Relaxed structures from a DFT study of one In atom on free-standing monolayer 1T-ZrS2 with one S vacancy in the upper face

They can include metastable forms and reference structures, such as a clean host or a free molecule. Learned potentials proposed many of the starting structures, and made any amorphous part.

A slab (InS31Zr16, net moment 1 μB), relaxed in r2SCAN+rVV10:
48
Lattice="14.7135 0 0 -7.3568 12.7423 0 0 0 17" pbc="T T F"
S 5.477 11.661 6.428
S 0.021 2.106 6.516
S 10.849 2.209 6.485
S 7.335 8.294 6.485
S -5.527 11.714 6.514
S 3.823 2.211 6.557
S -1.879 5.292 6.625
S 1.879 5.292 6.639
S 3.678 8.442 6.614
S -3.715 8.471 6.624
S -0.006 8.493 6.599
S -1.836 11.73 6.637
S 1.793 11.713 6.611
S 7.339 2.161 6.723
S 5.539 5.28 6.718
S 9.149 5.284 6.712
Zr 12.698 1.154 7.625
Zr 7.345 10.423 7.624
Zr 2.037 1.181 7.758
Zr 3.645 10.601 7.949
Zr 0.006 4.26 8.026
Zr -1.832 7.44 8.011
Zr -3.667 10.62 8.018
Zr 9.144 1.066 8.125
Zr 11.004 4.279 8.125
Zr 1.827 7.426 8.067
Zr 5.493 7.388 8.126
Zr 9.204 7.395 8.124
Zr -0.014 10.612 8.062
Zr 5.572 1.06 8.179
Zr 7.329 4.237 8.243
Zr 3.704 4.302 8.179
S 3.539 0.019 9.433
S 11.191 0.011 9.395
S 12.905 3.013 9.365
S 1.785 3.058 9.439
S 5.604 9.692 9.398
S 9.061 9.675 9.362
S -0.018 6.34 9.486
S -1.878 9.562 9.486
S 1.883 9.585 9.474
S 9.239 3.159 9.598
S -3.66 6.385 9.553
S 3.643 6.421 9.597
S 7.355 6.425 9.597
S 0.022 12.692 9.593
S 5.498 3.175 9.652
In 6.422 12.202 10.572

A slab (InS31Zr16, net moment 1 μB), relaxed in r2SCAN+rVV10:
48
Lattice="14.7135 0 0 -7.3568 12.7423 0 0 0 17" pbc="T T F"
S -0.005 2.139 6.426
S 3.844 2.214 6.485
S 10.868 2.212 6.487
S -5.553 11.643 6.513
S 5.542 11.641 6.518
S -1.891 5.304 6.607
S 1.885 5.309 6.613
S 7.352 8.298 6.557
S -3.72 8.439 6.637
S 3.713 8.443 6.642
S 0 8.474 6.599
S -1.837 11.696 6.627
S 1.835 11.695 6.628
S 7.356 2.146 6.715
S 5.555 5.277 6.715
S 9.153 5.277 6.726
Zr 2.003 1.144 7.62
Zr 12.707 1.139 7.625
Zr 7.352 10.359 7.759
Zr 0 4.257 7.946
Zr -3.672 10.581 8.018
Zr -0.002 10.582 8.015
Zr 3.671 10.579 8.032
Zr 5.554 1.046 8.126
Zr 9.153 1.044 8.13
Zr 3.704 4.261 8.124
Zr 11.007 4.26 8.124
Zr -1.838 7.421 8.059
Zr 1.841 7.418 8.068
Zr 7.349 4.246 8.245
Zr 5.481 7.353 8.178
Zr 9.225 7.359 8.177
S 3.506 0.031 9.362
S 11.202 0.033 9.369
S 1.765 3.015 9.397
S 12.943 3.018 9.391
S 5.602 9.639 9.443
S 9.111 9.639 9.432
S -0.004 6.29 9.472
S -1.863 9.558 9.487
S 1.857 9.559 9.488
S 5.469 3.133 9.598
S 9.242 3.136 9.6
S -3.624 6.35 9.59
S 3.617 6.351 9.597
S 7.358 6.367 9.649
S -0.003 12.691 9.557
In 0.008 1.058 10.574

A slab (InS31Zr16, net moment 1 μB), relaxed in r2SCAN+rVV10:
48
Lattice="14.7135 0 0 -7.3568 12.7423 0 0 0 17" pbc="T T F"
In 7.364 10.753 6.001
S 3.825 2.196 7.835
S 10.884 2.197 7.828
S -1.864 5.321 7.944
S 1.861 5.322 7.947
S -0.001 2.033 7.966
S 7.355 2.138 8.032
S 5.552 5.326 8.016
S 9.157 5.325 8.019
S 7.355 8.447 7.967
S -3.716 8.501 8.032
S -0.001 8.493 7.962
S 3.712 8.5 8.032
S -1.861 11.676 8.024
S 1.856 11.674 8.021
S 5.654 11.647 8.147
S -5.662 11.649 8.152
Zr 2.096 1.256 9.164
Zr 12.612 1.252 9.154
Zr 0 4.265 9.358
Zr -1.83 7.422 9.405
Zr 1.826 7.422 9.409
Zr -0.001 10.609 9.411
Zr 5.584 1.067 9.495
Zr 9.124 1.066 9.495
Zr 3.716 4.335 9.454
Zr 7.353 4.256 9.523
Zr 10.995 4.332 9.451
Zr 5.453 7.354 9.543
Zr 9.254 7.355 9.54
Zr 7.351 10.252 9.549
Zr -3.637 10.587 9.507
Zr 3.636 10.587 9.508
S 3.586 0.064 10.809
S 11.124 0.066 10.805
S 1.82 3.117 10.788
S 12.886 3.115 10.778
S -0.004 6.334 10.843
S 5.493 3.193 10.923
S 9.217 3.193 10.923
S -1.821 9.544 10.906
S 1.814 9.545 10.904
S -3.629 6.369 10.972
S 3.619 6.371 10.975
S 7.356 6.365 10.954
S -5.484 9.556 10.991
S 5.477 9.559 10.999
S -0.002 12.734 10.956

A slab (InS31Zr16, net moment 1 μB), relaxed in r2SCAN+rVV10:
48
Lattice="14.7135 0 0 -7.3568 12.7423 0 0 0 17" pbc="T T F"
In -0.002 4.348 6.03
S 3.814 2.232 7.825
S 10.896 2.231 7.824
S 7.355 8.308 7.834
S -0.002 2.131 8.025
S 7.355 2.16 7.996
S -1.808 5.288 8.039
S 1.804 5.289 8.04
S 5.523 5.29 8.018
S 9.187 5.291 8.018
S -3.671 8.47 8
S -0.002 8.463 7.982
S 3.667 8.469 8
S -5.585 11.741 7.997
S -1.835 11.689 7.956
S 1.831 11.688 7.955
S 5.58 11.741 7.997
Zr 7.355 10.3 9.13
Zr 2.123 1.227 9.155
Zr 12.587 1.227 9.155
Zr 5.596 1.055 9.445
Zr 9.114 1.056 9.444
Zr -3.673 10.626 9.4
Zr -0.002 10.62 9.392
Zr 3.669 10.627 9.399
Zr 7.355 4.247 9.514
Zr 3.734 4.302 9.517
Zr 10.976 4.301 9.517
Zr 5.464 7.362 9.481
Zr 9.246 7.362 9.481
Zr -1.838 7.472 9.456
Zr 1.834 7.473 9.456
Zr -0.003 4.263 9.65
S 3.622 0.044 10.782
S 11.087 0.044 10.782
S 5.596 9.615 10.783
S 9.113 9.615 10.783
S 1.859 3.058 10.872
S 12.85 3.058 10.872
S 5.52 3.166 10.934
S 9.189 3.166 10.934
S -0.002 6.408 10.947
S 7.354 6.384 10.911
S -1.86 9.599 10.879
S 1.856 9.599 10.879
S -0.002 12.739 10.929
S -3.671 6.388 10.97
S 3.667 6.389 10.97

A slab (InS31Zr16, net moment 1 μB), relaxed in r2SCAN+rVV10:
48
Lattice="14.7135 0 0 -7.3568 12.7423 0 0 0 17" pbc="T T F"
In 0.022 0.004 6.003
S 3.813 2.201 7.902
S 10.902 2.205 7.889
S 7.36 8.342 7.895
S -1.85 5.3 8.013
S 1.856 5.302 8.025
S -3.696 8.492 8.02
S 0.006 8.498 7.981
S 3.691 8.489 8.012
S -1.841 11.702 8.028
S 1.841 11.696 8.008
S 0 2.027 8.059
S 7.357 2.154 8.059
S 5.543 5.296 8.053
S 9.173 5.298 8.069
S -5.607 11.734 8.065
S 5.597 11.728 8.055
Zr 2.134 1.241 9.279
Zr 12.573 1.226 9.257
Zr 7.34 10.276 9.267
Zr -1.837 7.434 9.414
Zr 1.84 7.438 9.426
Zr 0.004 10.619 9.421
Zr 5.603 1.066 9.529
Zr 9.107 1.057 9.524
Zr 0.003 4.308 9.473
Zr 3.723 4.328 9.527
Zr 10.994 4.32 9.529
Zr 5.466 7.358 9.523
Zr 9.233 7.363 9.531
Zr -3.625 10.591 9.475
Zr 3.631 10.591 9.472
Zr 7.356 4.25 9.572
S 12.884 3.116 10.85
S 3.608 0.015 10.864
S 11.099 0.021 10.861
S 1.812 3.122 10.872
S -0.009 6.371 10.902
S -1.847 9.555 10.906
S 1.832 9.558 10.896
S 5.561 9.608 10.871
S 9.14 9.605 10.852
S 5.502 3.18 10.972
S 9.202 3.178 10.979
S -3.658 6.386 10.993
S 3.637 6.39 10.997
S 7.35 6.385 10.977
S -0.007 12.707 10.995
